Relaxed structures: Pnma Cr3C(001) on Pm-3m LaSn3(100)

4 cells of Cr3C(001) on 6 of LaSn3(100), with [010] along [011]; the film is strained by +3.1% and −2.2% in the plane and −0.6% along its normal. The learned potential PET-MAD placed the film on the substrate, for up to three pairs of terminations. DFT then relaxed up to 6 Å on each side of the interface, with the rest of the substrate held and the rest of the film rigid, and the same atoms of each slab alone.

The interface (48 C, 144 Cr, 18 La and 54 Sn atoms), relaxed in r2SCAN+rVV10:
264
Lattice="4.7812 4.7812 0 -14.3435 14.3435 0 0 0 40.32" pbc="T T F"
Sn 2.377 2.389 6.989
La -0.011 4.783 6.99
La 4.77 4.783 6.99
Sn -2.404 7.17 6.989
Sn 2.377 7.17 6.989
La -4.792 9.564 6.99
La -0.011 9.564 6.99
Sn -7.185 11.951 6.989
Sn -2.404 11.951 6.989
La -9.573 14.345 6.99
La -4.792 14.345 6.99
Sn -7.185 16.732 6.989
Sn 0.001 2.393 9.248
Sn -2.39 4.785 9.245
Sn 2.391 4.785 9.245
Sn -4.78 7.175 9.248
Sn 0.001 7.175 9.248
Sn -7.172 9.566 9.245
Sn -2.39 9.566 9.245
Sn -9.561 11.956 9.248
Sn -4.78 11.956 9.248
Sn -11.953 14.348 9.245
Sn -7.172 14.348 9.245
Sn -9.561 16.737 9.248
La 0 0 11.584
Sn -2.391 2.391 11.584
Sn 2.391 2.391 11.584
La -4.781 4.781 11.584
La 0 4.781 11.584
Sn -7.172 7.172 11.584
Sn -2.391 7.172 11.584
La -9.562 9.562 11.584
La -4.781 9.562 11.584
Sn -11.953 11.953 11.584
Sn -7.172 11.953 11.584
La -9.562 14.344 11.584
Sn 0 2.391 13.975
Sn -2.391 4.781 13.975
Sn 2.391 4.781 13.975
Sn -4.781 7.172 13.975
Sn 0 7.172 13.975
Sn -7.172 9.562 13.975
Sn -2.391 9.562 13.975
Sn -9.562 11.953 13.975
Sn -4.781 11.953 13.975
Sn -11.953 14.344 13.975
Sn -7.172 14.344 13.975
Sn -9.562 16.734 13.975
Sn 2.336 2.344 16.115
Sn -7.118 7.232 16.116
Sn -2.423 2.427 16.224
La 0.019 4.74 16.244
Sn -2.406 7.138 16.195
La -9.521 9.541 16.237
Sn -11.93 11.961 16.196
Sn -7.209 11.982 16.229
La -4.69 9.643 16.389
La -9.643 19.036 16.427
La -9.607 14.434 16.538
La -0.108 9.599 16.57
Sn 0.287 2.336 18.661
Sn -7.07 9.347 18.662
Sn 2.088 5.064 18.795
Sn -4.98 12.282 18.794
Sn -4.813 7.452 18.909
Sn -12.155 14.454 18.916
Sn -3.288 3.351 19.092
Sn -0.96 6.033 19.07
Sn -8.004 12.978 19.084
Sn -5.909 15.395 19.086
Sn -2.53 9.725 19.247
Sn -9.657 16.931 19.253
Cr -4.858 5.456 20.691
Cr -10.132 14.482 20.678
Cr -1.471 1.945 20.752
Cr 0.012 3.9 20.812
Cr -0.688 8.053 20.792
Cr -8.592 9.635 20.831
Cr -6.65 11.114 20.757
Cr -7.957 15.124 20.795
Cr 2.869 3.876 20.972
Cr -3.144 7.481 20.973
Cr -3.769 11.571 20.977
Cr -12.171 12.775 20.966
Cr -6.436 7.609 21.212
Cr -12.28 16.11 21.206
Cr 1.184 5.942 21.358
Cr -5.852 13.246 21.359
Cr -4.592 9.284 21.571
Cr -8.339 12.576 21.64
Cr -13.964 14.253 21.56
Cr -2.936 3.646 21.652
Cr -1.28 5.654 21.684
Cr -10.325 10.926 21.695
C 0.197 2.044 21.912
C -3.307 5.663 21.916
C -6.729 9.462 21.933
Cr -2.154 9.741 21.934
C -10.356 12.957 21.929
Cr -9.65 16.585 21.941
C 0.059 7.258 22.448
C -7.154 14.391 22.449
C 3.592 3.798 22.806
C -3.689 10.86 22.812
Cr 1.56 3.876 22.906
Cr 3.375 5.747 22.878
Cr -5.639 11.069 22.886
Cr -3.772 12.89 22.911
Cr -11.657 14.17 22.949
Cr -0.918 3.409 22.991
Cr -4.488 6.986 22.953
Cr -1.966 7.455 23.01
Cr -0.059 9.28 22.997
Cr -8.081 10.59 23.006
Cr -9.171 14.502 23.003
Cr -7.348 16.435 22.992
Cr 0.871 1.613 23.706
Cr -0.172 5.671 23.748
Cr -6.29 8.793 23.721
Cr -5.568 14.616 23.749
Cr -2.71 5.22 23.838
Cr 1.589 7.442 23.78
Cr -3.803 9.199 23.849
Cr -1.947 11.173 23.777
Cr -9.898 12.375 23.849
Cr -7.339 12.858 23.772
Cr -11.064 16.403 23.776
Cr -9.091 18.255 23.848
C -1.759 9.127 24.148
C -9.018 16.21 24.144
C 1.789 5.456 24.193
C -5.356 12.655 24.194
C -1.46 3.978 24.831
C -5.055 7.578 24.804
C -8.633 11.141 24.843
C -12.245 14.74 24.799
Cr -1.304 1.967 25.186
Cr 0.536 3.795 25.175
Cr 3.048 4.237 25.169
Cr -4.909 5.581 25.199
Cr -3.066 7.383 25.206
Cr -0.56 7.854 25.205
Cr -8.465 9.142 25.176
Cr -6.626 10.979 25.188
Cr -4.116 11.415 25.169
Cr -12.055 12.748 25.206
Cr -10.248 14.584 25.197
Cr -7.735 15.025 25.204
Cr -3.084 3.76 26.023
Cr -1.268 5.615 26.004
Cr 1.22 6.043 26.02
Cr -6.67 7.345 26.023
Cr -4.854 9.201 26.004
Cr -2.366 9.629 26.02
Cr -10.255 10.931 26.023
Cr -8.44 12.787 26.004
Cr -5.952 13.215 26.02
Cr -13.841 14.517 26.023
Cr -12.026 16.372 26.004
Cr -9.538 16.801 26.02
C 0.318 2.173 26.391
C -3.268 5.759 26.391
C -6.854 9.345 26.391
C -10.44 12.931 26.391
C 3.602 3.709 27.043
C 0.016 7.295 27.043
C -3.569 10.881 27.043
C -7.155 14.467 27.043
Cr -0.884 3.427 27.415
Cr 1.599 3.851 27.426
Cr 3.414 5.712 27.411
Cr -4.469 7.013 27.415
Cr -1.987 7.437 27.426
Cr -0.172 9.297 27.411
Cr -8.055 10.599 27.415
Cr -5.573 11.023 27.426
Cr -3.758 12.883 27.411
Cr -11.641 14.185 27.415
Cr -9.159 14.609 27.426
Cr -7.344 16.469 27.411
Cr 0.905 1.634 28.241
Cr -2.681 5.219 28.241
Cr -0.199 5.645 28.228
Cr 1.621 7.505 28.246
Cr -6.267 8.805 28.241
Cr -3.784 9.231 28.228
Cr -1.964 11.091 28.246
Cr -9.853 12.391 28.241
Cr -7.37 12.817 28.228
Cr -5.55 14.676 28.246
Cr -10.956 16.403 28.228
Cr -9.136 18.262 28.246
C 1.804 5.494 28.633
C -1.782 9.08 28.633
C -5.368 12.666 28.633
C -8.954 16.252 28.633
C -1.468 3.979 29.236
C -5.054 7.565 29.236
C -8.64 11.151 29.236
C -12.226 14.737 29.236
Cr -1.298 1.974 29.62
Cr 0.539 3.813 29.63
Cr 3.059 4.239 29.62
Cr -4.884 5.56 29.62
Cr -3.047 7.399 29.63
Cr -0.527 7.825 29.62
Cr -8.47 9.146 29.62
Cr -6.633 10.985 29.63
Cr -4.113 11.411 29.62
Cr -12.056 12.731 29.62
Cr -10.219 14.571 29.63
Cr -7.698 14.996 29.62
Cr -3.056 3.731 30.499
Cr -1.215 5.574 30.493
Cr 1.238 6.06 30.499
Cr -6.642 7.317 30.499
Cr -4.8 9.16 30.493
Cr -2.348 9.646 30.499
Cr -10.228 10.903 30.499
Cr -8.386 12.746 30.493
Cr -5.934 13.231 30.499
Cr -13.814 14.489 30.499
Cr -11.972 16.332 30.493
Cr -9.52 16.817 30.499
C 0.342 2.169 30.733
C -3.244 5.755 30.733
C -6.83 9.341 30.733
C -10.416 12.927 30.733
C 3.571 3.728 31.504
C -0.015 7.314 31.504
C -3.601 10.9 31.504
C -7.187 14.486 31.504
Cr 1.569 3.863 31.826
Cr 3.439 5.733 31.825
Cr -2.017 7.449 31.826
Cr -0.147 9.319 31.825
Cr -5.603 11.035 31.826
Cr -3.732 12.905 31.825
Cr -9.189 14.62 31.826
Cr -7.318 16.491 31.825
Cr -0.859 3.378 31.915
Cr -4.445 6.963 31.915
Cr -8.031 10.549 31.915
Cr -11.616 14.135 31.915
Cr 0.838 1.684 32.58
Cr -2.748 5.269 32.58
Cr -0.237 5.563 32.631
C 1.694 5.608 32.609
Cr 1.736 7.538 32.631
Cr -6.333 8.855 32.58
Cr -3.822 9.149 32.631
C -1.891 9.194 32.609
Cr -1.85 11.124 32.631
Cr -9.919 12.441 32.58
Cr -7.408 12.734 32.631
C -5.477 12.78 32.609
Cr -5.436 14.71 32.631
Cr -10.994 16.32 32.631
C -9.063 16.366 32.609
Cr -9.022 18.296 32.631
C -1.605 4.129 33.436
C -5.191 7.715 33.436
C -8.777 11.301 33.436
C -12.363 14.887 33.436

The strained slab of Pnma Cr3C(001) alone (48 C and 144 Cr atoms), relaxed in r2SCAN+rVV10:
192
Lattice="4.7812 4.7812 0 -14.3435 14.3435 0 0 0 25.92" pbc="T T F"
Cr 3.131 4.265 6.665
Cr -0.447 7.841 6.665
Cr -4.041 11.421 6.665
Cr -7.633 15.007 6.663
Cr -1.426 2.163 6.784
Cr 0.372 4.056 6.79
Cr -5.027 5.802 6.787
Cr -3.165 7.637 6.783
Cr -8.604 9.326 6.782
Cr -6.815 11.224 6.789
Cr -12.194 12.902 6.776
Cr -10.407 14.8 6.792
Cr -3.036 3.732 7.427
Cr -1.132 5.695 7.435
Cr -6.652 7.32 7.437
Cr -4.715 9.248 7.426
Cr -10.212 10.891 7.431
Cr -8.318 12.862 7.432
Cr -13.785 14.484 7.427
Cr -11.897 16.451 7.433
Cr 1.416 5.96 7.531
Cr -2.166 9.552 7.531
Cr -5.764 13.124 7.531
Cr -9.349 16.714 7.522
C 0.403 2.197 7.788
C -3.18 5.787 7.788
C -6.768 9.37 7.788
C -10.365 12.943 7.787
C 3.697 3.711 8.42
C 0.108 7.295 8.426
C -3.483 10.879 8.426
C -7.067 14.465 8.422
Cr -0.858 3.479 8.827
Cr 1.65 3.862 8.824
Cr 3.548 5.753 8.815
Cr -4.443 7.066 8.826
Cr -1.941 7.446 8.827
Cr -0.042 9.337 8.808
Cr -8.036 10.647 8.825
Cr -5.523 11.025 8.817
Cr -3.637 12.928 8.818
Cr -11.616 14.236 8.825
Cr -9.11 14.622 8.823
Cr -7.217 16.509 8.811
Cr 0.923 1.69 9.684
Cr -2.663 5.278 9.684
Cr -0.126 5.697 9.672
Cr 1.7 7.521 9.669
Cr -6.252 8.86 9.684
Cr -3.71 9.285 9.669
Cr -1.885 11.11 9.674
Cr -9.838 12.445 9.682
Cr -7.306 12.867 9.67
Cr -5.479 14.687 9.672
Cr -10.884 16.456 9.669
Cr -9.059 18.274 9.669
C 1.886 5.517 10.03
C -1.698 9.105 10.03
C -5.297 12.679 10.03
C -8.874 16.272 10.033
C -1.403 4.033 10.673
C -4.991 7.617 10.672
C -8.577 11.204 10.671
C -12.161 14.79 10.672
Cr -1.234 2.032 11.067
Cr 0.596 3.851 11.064
Cr 3.112 4.295 11.065
Cr -4.819 5.616 11.063
Cr -2.993 7.439 11.068
Cr -0.472 7.882 11.064
Cr -8.406 9.205 11.068
Cr -6.576 11.024 11.062
Cr -4.062 11.465 11.065
Cr -11.992 12.789 11.066
Cr -10.163 14.609 11.064
Cr -7.646 15.051 11.066
Cr -3.007 3.799 11.892
Cr -1.192 5.654 11.873
Cr 1.296 6.083 11.889
Cr -6.593 7.385 11.892
Cr -4.778 9.24 11.873
Cr -2.29 9.669 11.889
Cr -10.179 10.971 11.892
Cr -8.364 12.826 11.873
Cr -5.876 13.255 11.889
Cr -13.765 14.557 11.892
Cr -11.95 16.412 11.873
Cr -9.461 16.84 11.889
C 0.394 2.212 12.26
C -3.192 5.798 12.26
C -6.777 9.384 12.26
C -10.363 12.97 12.26
C 3.679 3.749 12.912
C 0.093 7.335 12.912
C -3.493 10.92 12.912
C -7.079 14.506 12.912
Cr -0.807 3.467 13.285
Cr 1.675 3.891 13.296
Cr 3.49 5.751 13.28
Cr -4.393 7.053 13.285
Cr -1.911 7.476 13.296
Cr -0.096 9.337 13.28
Cr -7.979 10.638 13.285
Cr -5.497 11.062 13.296
Cr -3.682 12.923 13.28
Cr -11.565 14.224 13.285
Cr -9.083 14.648 13.296
Cr -7.268 16.509 13.28
Cr 0.981 1.673 14.111
Cr -2.605 5.259 14.111
Cr -0.122 5.684 14.098
Cr 1.698 7.544 14.116
Cr -6.191 8.845 14.111
Cr -3.708 9.27 14.098
Cr -1.888 11.13 14.116
Cr -9.777 12.431 14.111
Cr -7.294 12.856 14.098
Cr -5.474 14.716 14.116
Cr -10.88 16.442 14.098
Cr -9.06 18.302 14.116
C 1.88 5.534 14.502
C -1.706 9.12 14.502
C -5.292 12.706 14.502
C -8.878 16.291 14.502
C -1.392 4.019 15.105
C -4.978 7.605 15.105
C -8.564 11.191 15.105
C -12.15 14.776 15.105
Cr -1.222 2.013 15.489
Cr 0.615 3.853 15.499
Cr 3.135 4.278 15.49
Cr -4.808 5.599 15.489
Cr -2.971 7.439 15.499
Cr -0.451 7.864 15.49
Cr -8.394 9.185 15.489
Cr -6.557 11.024 15.499
Cr -4.036 11.45 15.49
Cr -11.98 12.771 15.489
Cr -10.143 14.61 15.499
Cr -7.622 15.036 15.49
Cr -2.98 3.77 16.369
Cr -1.138 5.614 16.363
Cr 1.314 6.099 16.368
Cr -6.566 7.356 16.369
Cr -4.724 9.2 16.363
Cr -2.272 9.685 16.368
Cr -10.152 10.942 16.369
Cr -8.31 12.786 16.363
Cr -5.857 13.271 16.368
Cr -13.738 14.528 16.369
Cr -11.896 16.371 16.363
Cr -9.443 16.857 16.368
C 0.418 2.208 16.602
C -3.168 5.794 16.602
C -6.754 9.38 16.602
C -10.34 12.966 16.602
C 3.647 3.767 17.374
C 0.061 7.353 17.374
C -3.525 10.939 17.374
C -7.111 14.525 17.374
Cr 1.645 3.902 17.696
Cr 3.515 5.772 17.695
Cr -1.941 7.488 17.696
Cr -0.07 9.358 17.695
Cr -5.527 11.074 17.696
Cr -3.656 12.944 17.695
Cr -9.113 14.66 17.696
Cr -7.242 16.53 17.695
Cr -0.783 3.417 17.785
Cr -4.369 7.003 17.785
Cr -7.954 10.589 17.785
Cr -11.54 14.175 17.785
Cr 0.914 1.723 18.449
Cr -2.671 5.309 18.449
Cr -6.257 8.895 18.449
Cr -9.843 12.481 18.449
Cr -0.16 5.602 18.501
C 1.771 5.647 18.479
Cr 1.812 7.578 18.5
Cr -3.746 9.188 18.501
C -1.815 9.233 18.479
Cr -1.774 11.164 18.5
Cr -7.332 12.774 18.501
C -5.401 12.819 18.479
Cr -5.359 14.75 18.5
Cr -10.918 16.36 18.501
C -8.987 16.405 18.479
Cr -8.945 18.336 18.5
C -1.529 4.168 19.305
C -5.115 7.754 19.305
C -8.701 11.34 19.305
C -12.287 14.926 19.305

The interface (48 C, 144 Cr, 18 La and 54 Sn atoms), relaxed in r2SCAN+rVV10:
264
Lattice="4.7812 4.7812 0 -14.3435 14.3435 0 0 0 40.32" pbc="T T F"
Sn 2.377 2.389 7.31
La -0.011 4.783 7.311
La 4.77 4.783 7.311
Sn -2.404 7.17 7.31
Sn 2.377 7.17 7.31
La -4.792 9.564 7.311
La -0.011 9.564 7.311
Sn -7.185 11.951 7.31
Sn -2.404 11.951 7.31
La -9.573 14.345 7.311
La -4.792 14.345 7.311
Sn -7.185 16.732 7.31
Sn 0.001 2.393 9.569
Sn -2.39 4.785 9.566
Sn 2.391 4.785 9.566
Sn -4.78 7.175 9.569
Sn 0.001 7.175 9.569
Sn -7.172 9.566 9.566
Sn -2.39 9.566 9.566
Sn -9.561 11.956 9.569
Sn -4.78 11.956 9.569
Sn -11.953 14.348 9.566
Sn -7.172 14.348 9.566
Sn -9.561 16.737 9.569
La 0 0 11.905
Sn -2.391 2.391 11.905
Sn 2.391 2.391 11.905
La -4.781 4.781 11.905
La 0 4.781 11.905
Sn -7.172 7.172 11.905
Sn -2.391 7.172 11.905
La -9.562 9.562 11.905
La -4.781 9.562 11.905
Sn -11.953 11.953 11.905
Sn -7.172 11.953 11.905
La -9.562 14.344 11.905
Sn 0 2.391 14.296
Sn -2.391 4.781 14.296
Sn 2.391 4.781 14.296
Sn -4.781 7.172 14.296
Sn 0 7.172 14.296
Sn -7.172 9.562 14.296
Sn -2.391 9.562 14.296
Sn -9.562 11.953 14.296
Sn -4.781 11.953 14.296
Sn -11.953 14.344 14.296
Sn -7.172 14.344 14.296
Sn -9.562 16.734 14.296
Sn -2.358 2.462 16.456
Sn -7.112 7.22 16.494
Sn -7.244 11.92 16.456
Sn -12.001 16.674 16.495
La -4.752 4.787 16.586
Sn -2.408 7.171 16.563
Sn -11.953 11.97 16.564
La -9.568 14.314 16.585
La 4.654 4.738 16.729
La -4.738 9.69 16.729
La 0.09 4.864 16.759
La -4.864 14.254 16.759
Sn 0.22 2.397 18.954
Sn -7.18 9.339 18.954
Sn -2.158 4.39 19.094
Sn -0.401 7.528 19.081
Sn -9.171 11.719 19.095
Sn -7.529 14.742 19.081
Sn -1.278 10.615 19.405
Sn -10.617 15.617 19.405
Sn 2.249 4.957 19.534
Sn -3.358 8.289 19.459
Sn -4.961 12.09 19.533
Sn -8.293 17.698 19.459
Cr -0.199 0.756 21.148
Cr -5.541 9.757 21.15
Cr 1.671 2.635 21.22
Cr -3.862 4.351 21.163
Cr -1.97 6.247 21.167
Cr 0.577 6.571 21.207
Cr -7.421 7.888 21.219
Cr -3.237 10.372 21.222
Cr -11.031 11.528 21.166
Cr -9.136 13.421 21.164
Cr -6.576 13.761 21.207
Cr -10.377 17.575 21.222
C -0.256 2.675 21.331
C -3.877 6.245 21.323
C -7.461 9.813 21.331
C -11.029 13.436 21.323
Cr -1.269 8.418 21.781
Cr -8.422 15.608 21.781
Cr -2.028 2.541 21.968
Cr -0.134 4.441 22.01
Cr -9.226 9.693 22.012
Cr -7.326 11.586 21.967
Cr -5.62 6.124 22.06
Cr -3.756 7.99 22.074
Cr -12.774 13.313 22.075
Cr -10.911 15.179 22.059
Cr 2.397 4.797 22.197
Cr -4.801 11.944 22.197
C -2.148 4.532 22.369
C -5.738 8.119 22.375
C -9.317 11.707 22.369
C -12.905 15.295 22.375
C -2.494 9.647 22.916
C -9.649 16.835 22.916
C 1.067 6.111 23.053
C -6.111 13.277 23.053
Cr -0.953 6.301 23.337
Cr 0.859 8.117 23.32
Cr -8.119 13.477 23.323
Cr -6.308 15.295 23.335
Cr 0.174 2.206 23.36
Cr 4.516 4.524 23.411
Cr -3.426 5.806 23.364
Cr -6.99 9.385 23.36
Cr -4.525 9.821 23.414
Cr -2.659 11.674 23.425
Cr -10.589 12.986 23.364
Cr -11.675 16.997 23.428
Cr -1.667 4.04 24.211
Cr 0.834 4.475 24.228
Cr 2.697 6.345 24.23
Cr -2.688 8.071 24.182
Cr -0.911 9.846 24.177
Cr -8.828 11.223 24.211
Cr -6.347 11.643 24.226
Cr -4.478 13.507 24.232
Cr -9.85 15.249 24.175
Cr -8.076 17.027 24.184
Cr -5.243 7.617 24.26
Cr -12.405 14.798 24.26
C 2.857 4.323 24.575
C -0.704 7.868 24.613
C -4.326 11.483 24.575
C -7.873 15.042 24.613
C -0.405 2.804 25.206
C -3.977 6.377 25.224
C -7.578 9.975 25.206
C -11.148 13.549 25.224
Cr -0.246 0.809 25.61
Cr 1.584 2.632 25.609
Cr -3.825 4.386 25.596
Cr -1.989 6.213 25.592
Cr 0.528 6.651 25.605
Cr -7.415 7.983 25.612
Cr -5.585 9.806 25.607
Cr -3.074 10.251 25.613
Cr -10.997 11.559 25.595
Cr -9.16 13.385 25.594
Cr -6.642 13.825 25.605
Cr -10.243 17.426 25.613
Cr -2.014 2.578 26.436
Cr -0.198 4.434 26.417
Cr 2.29 4.862 26.433
Cr -5.6 6.164 26.436
Cr -3.784 8.02 26.417
Cr -1.296 8.448 26.433
Cr -9.186 9.75 26.436
Cr -7.37 11.605 26.417
Cr -4.882 12.034 26.433
Cr -12.772 13.336 26.436
Cr -10.956 15.191 26.417
Cr -8.468 15.62 26.433
C -2.198 4.578 26.804
C -5.784 8.164 26.804
C -9.37 11.75 26.804
C -12.956 15.335 26.804
C 1.086 6.114 27.456
C -2.5 9.7 27.456
C -6.086 13.286 27.456
C -9.671 16.872 27.456
Cr 0.186 2.246 27.829
Cr 2.669 2.67 27.839
Cr 4.483 4.53 27.824
Cr -3.4 5.832 27.829
Cr -0.917 6.256 27.839
Cr 0.898 8.116 27.824
Cr -6.986 9.418 27.829
Cr -4.503 9.842 27.839
Cr -2.688 11.702 27.824
Cr -10.571 13.004 27.829
Cr -8.089 13.428 27.839
Cr -6.274 15.288 27.824
Cr -1.634 4.036 28.641
Cr -5.22 7.622 28.641
Cr -8.806 11.208 28.641
Cr -12.392 14.794 28.641
Cr 0.88 4.479 28.685
Cr 2.708 6.303 28.687
Cr -2.706 8.065 28.685
Cr -0.878 9.888 28.687
Cr -6.292 11.651 28.685
Cr -4.463 13.474 28.687
Cr -9.878 15.237 28.685
Cr -8.049 17.06 28.687
C 2.872 4.308 29.051
C -0.714 7.894 29.051
C -4.3 11.48 29.051
C -7.886 15.066 29.051
C -0.404 2.81 29.631
C -3.99 6.395 29.631
C -7.576 9.981 29.631
C -11.162 13.567 29.631
Cr 0.541 6.655 30.036
Cr -3.045 10.241 30.036
Cr -6.631 13.826 30.036
Cr -10.216 17.412 30.036
Cr -0.195 0.813 30.078
Cr 1.592 2.605 30.082
Cr -3.781 4.399 30.078
Cr -1.994 6.191 30.082
Cr -7.367 7.985 30.078
Cr -5.58 9.777 30.082
Cr -10.953 11.571 30.078
Cr -9.165 13.363 30.082
Cr -1.979 2.585 30.912
Cr -0.175 4.389 30.908
Cr 2.316 4.877 30.921
Cr -5.565 6.17 30.912
Cr -3.761 7.975 30.908
Cr -1.27 8.463 30.921
Cr -9.151 9.756 30.912
Cr -7.347 11.561 30.908
Cr -4.856 12.049 30.921
Cr -12.736 13.342 30.912
Cr -10.933 15.147 30.908
Cr -8.441 15.635 30.921
C -2.211 4.62 31.337
C -5.797 8.206 31.337
C -9.383 11.792 31.337
C -12.969 15.378 31.337
C 1.041 6.153 31.889
C -2.545 9.739 31.889
C -6.131 13.325 31.889
C -9.717 16.911 31.889
Cr 2.623 2.659 32.279
Cr 4.533 4.57 32.281
Cr -0.963 6.245 32.279
Cr 0.947 8.156 32.281
Cr -4.549 9.831 32.279
Cr -2.639 11.742 32.281
Cr -8.134 13.417 32.279
Cr -6.225 15.328 32.281
Cr 0.135 2.268 32.383
Cr -3.451 5.854 32.383
Cr -7.037 9.439 32.383
Cr -10.623 13.025 32.383
Cr 0.836 4.418 32.943
Cr -2.75 8.004 32.943
Cr -6.336 11.589 32.943
Cr -9.922 15.175 32.943
C 2.767 4.422 33.004
Cr 2.768 6.35 32.95
C -0.819 8.008 33.004
Cr -0.818 9.936 32.95
C -4.405 11.594 33.004
Cr -4.404 13.521 32.95
C -7.991 15.18 33.004
Cr -7.99 17.107 32.95
Cr -1.568 3.974 33.077
Cr -5.154 7.56 33.077
Cr -8.74 11.146 33.077
Cr -12.325 14.732 33.077

The strained slab of Pnma Cr3C(001) alone (48 C and 144 Cr atoms), relaxed in r2SCAN+rVV10:
192
Lattice="4.7812 4.7812 0 -14.3435 14.3435 0 0 0 25.6" pbc="T T F"
C -0.265 2.651 6.878
C -3.851 6.237 6.878
Cr 0.518 6.648 6.878
C -7.437 9.823 6.878
Cr -3.068 10.234 6.878
C -11.023 13.409 6.878
Cr -6.654 13.819 6.878
Cr -10.24 17.406 6.878
Cr -0.305 0.714 6.97
Cr 1.672 2.692 6.971
Cr -3.891 4.3 6.97
Cr -1.914 6.278 6.971
Cr -7.477 7.886 6.971
Cr -5.5 9.864 6.971
Cr -11.063 11.472 6.97
Cr -9.086 13.449 6.971
Cr -2.018 2.534 7.638
Cr -0.149 4.406 7.636
Cr -5.604 6.12 7.638
Cr -3.735 7.992 7.636
Cr -9.19 9.706 7.638
Cr -7.321 11.577 7.636
Cr -12.776 13.291 7.638
Cr -10.906 15.163 7.636
Cr 2.39 4.777 7.748
Cr -1.196 8.363 7.748
Cr -4.781 11.948 7.749
Cr -8.367 15.534 7.748
C -2.133 4.519 8.045
C -5.719 8.105 8.045
C -9.305 11.691 8.045
C -12.891 15.277 8.045
C 1.083 6.087 8.638
C -2.502 9.672 8.638
C -6.088 13.258 8.638
C -9.674 16.844 8.638
Cr 0.164 2.224 9.021
Cr 2.646 2.663 9.05
Cr 4.503 4.524 9.046
Cr -3.422 5.81 9.021
Cr -0.94 6.249 9.05
Cr 0.917 8.11 9.046
Cr -7.008 9.396 9.021
Cr -4.526 9.834 9.05
Cr -2.669 11.696 9.046
Cr -10.594 12.982 9.021
Cr -8.112 13.421 9.05
Cr -6.255 15.281 9.046
Cr -1.66 4.044 9.904
Cr 0.85 4.478 9.877
Cr 2.69 6.319 9.881
Cr -5.246 7.63 9.904
Cr -2.736 8.064 9.877
Cr -0.896 9.905 9.881
Cr -8.832 11.216 9.904
Cr -6.322 11.65 9.877
Cr -4.481 13.491 9.881
Cr -12.418 14.802 9.904
Cr -9.908 15.235 9.877
Cr -8.067 17.077 9.881
C 2.86 4.308 10.25
C -0.726 7.894 10.25
C -4.312 11.48 10.25
C -7.898 15.066 10.251
C -0.399 2.797 10.876
C -3.985 6.383 10.876
C -7.571 9.969 10.876
C -11.157 13.555 10.876
Cr -0.245 0.812 11.273
Cr 1.585 2.633 11.271
Cr -3.831 4.398 11.273
Cr -2.001 6.219 11.271
Cr 0.516 6.663 11.283
Cr -7.417 7.984 11.273
Cr -5.587 9.805 11.271
Cr -3.07 10.249 11.283
Cr -11.002 11.57 11.273
Cr -9.173 13.391 11.271
Cr -6.655 13.835 11.283
Cr -10.241 17.42 11.283
Cr -2.016 2.58 12.101
Cr -0.2 4.435 12.082
Cr 2.288 4.864 12.099
Cr -5.601 6.166 12.101
Cr -3.786 8.021 12.082
Cr -1.298 8.45 12.099
Cr -9.187 9.751 12.101
Cr -7.372 11.607 12.082
Cr -4.884 12.035 12.099
Cr -12.773 13.337 12.101
Cr -10.958 15.193 12.082
Cr -8.47 15.621 12.099
C -2.2 4.579 12.469
C -5.786 8.165 12.469
C -9.371 11.751 12.469
C -12.957 15.337 12.469
C 1.085 6.115 13.121
C -2.501 9.701 13.121
C -6.087 13.287 13.121
C -9.673 16.873 13.121
Cr 0.184 2.247 13.494
Cr 2.667 2.671 13.505
Cr 4.482 4.532 13.489
Cr -3.401 5.833 13.494
Cr -0.919 6.257 13.505
Cr 0.896 8.118 13.489
Cr -6.987 9.419 13.494
Cr -4.505 9.843 13.505
Cr -2.69 11.704 13.489
Cr -10.573 13.005 13.494
Cr -8.091 13.429 13.505
Cr -6.276 15.289 13.489
Cr -1.636 4.037 14.306
Cr 0.878 4.481 14.35
Cr -5.222 7.623 14.306
Cr -2.708 8.066 14.35
Cr -8.808 11.209 14.306
Cr -6.294 11.652 14.35
Cr -12.394 14.795 14.306
Cr -9.88 15.238 14.35
Cr 2.707 6.304 14.352
Cr -0.879 9.89 14.352
Cr -4.465 13.476 14.352
Cr -8.051 17.061 14.352
C 2.87 4.309 14.716
C -0.715 7.895 14.716
C -4.301 11.481 14.716
C -7.887 15.067 14.716
C -0.406 2.811 15.296
C -3.992 6.397 15.296
C -7.577 9.983 15.296
C -11.163 13.568 15.296
Cr -0.196 0.815 15.742
Cr 1.59 2.606 15.747
Cr -3.782 4.401 15.742
Cr -1.995 6.192 15.747
Cr 0.54 6.656 15.701
Cr -7.368 7.986 15.742
Cr -5.581 9.778 15.747
Cr -3.046 10.242 15.701
Cr -10.954 11.572 15.742
Cr -9.167 13.364 15.747
Cr -6.632 13.828 15.701
Cr -10.218 17.414 15.701
Cr -1.98 2.586 16.577
Cr -0.177 4.391 16.573
Cr 2.314 4.879 16.586
Cr -5.566 6.172 16.577
Cr -3.763 7.977 16.573
Cr -1.271 8.464 16.586
Cr -9.152 9.758 16.577
Cr -7.349 11.562 16.573
Cr -4.857 12.05 16.586
Cr -12.738 13.344 16.577
Cr -10.935 15.148 16.573
Cr -8.443 15.636 16.586
C -2.213 4.621 17.002
C -5.799 8.207 17.002
C -9.384 11.793 17.002
C -12.97 15.379 17.002
C 1.039 6.155 17.554
C -2.547 9.74 17.554
C -6.132 13.326 17.554
C -9.718 16.912 17.554
Cr 2.621 2.661 17.944
Cr 4.531 4.572 17.946
Cr -0.964 6.247 17.944
Cr 0.945 8.158 17.946
Cr -4.55 9.832 17.944
Cr -2.641 11.744 17.946
Cr -8.136 13.418 17.944
Cr -6.226 15.329 17.946
Cr 0.133 2.269 18.048
Cr -3.453 5.855 18.048
Cr -7.038 9.441 18.048
Cr -10.624 13.027 18.048
Cr 0.834 4.419 18.608
Cr 2.766 6.351 18.615
Cr -2.752 8.005 18.608
Cr -0.82 9.937 18.615
Cr -6.338 11.591 18.608
Cr -4.405 13.523 18.615
Cr -9.924 15.177 18.608
Cr -7.991 17.109 18.615
Cr -1.57 3.975 18.742
C 2.765 4.423 18.669
Cr -5.155 7.561 18.742
C -0.821 8.009 18.669
Cr -8.741 11.147 18.742
C -4.407 11.595 18.669
Cr -12.327 14.733 18.742
C -7.992 15.181 18.669
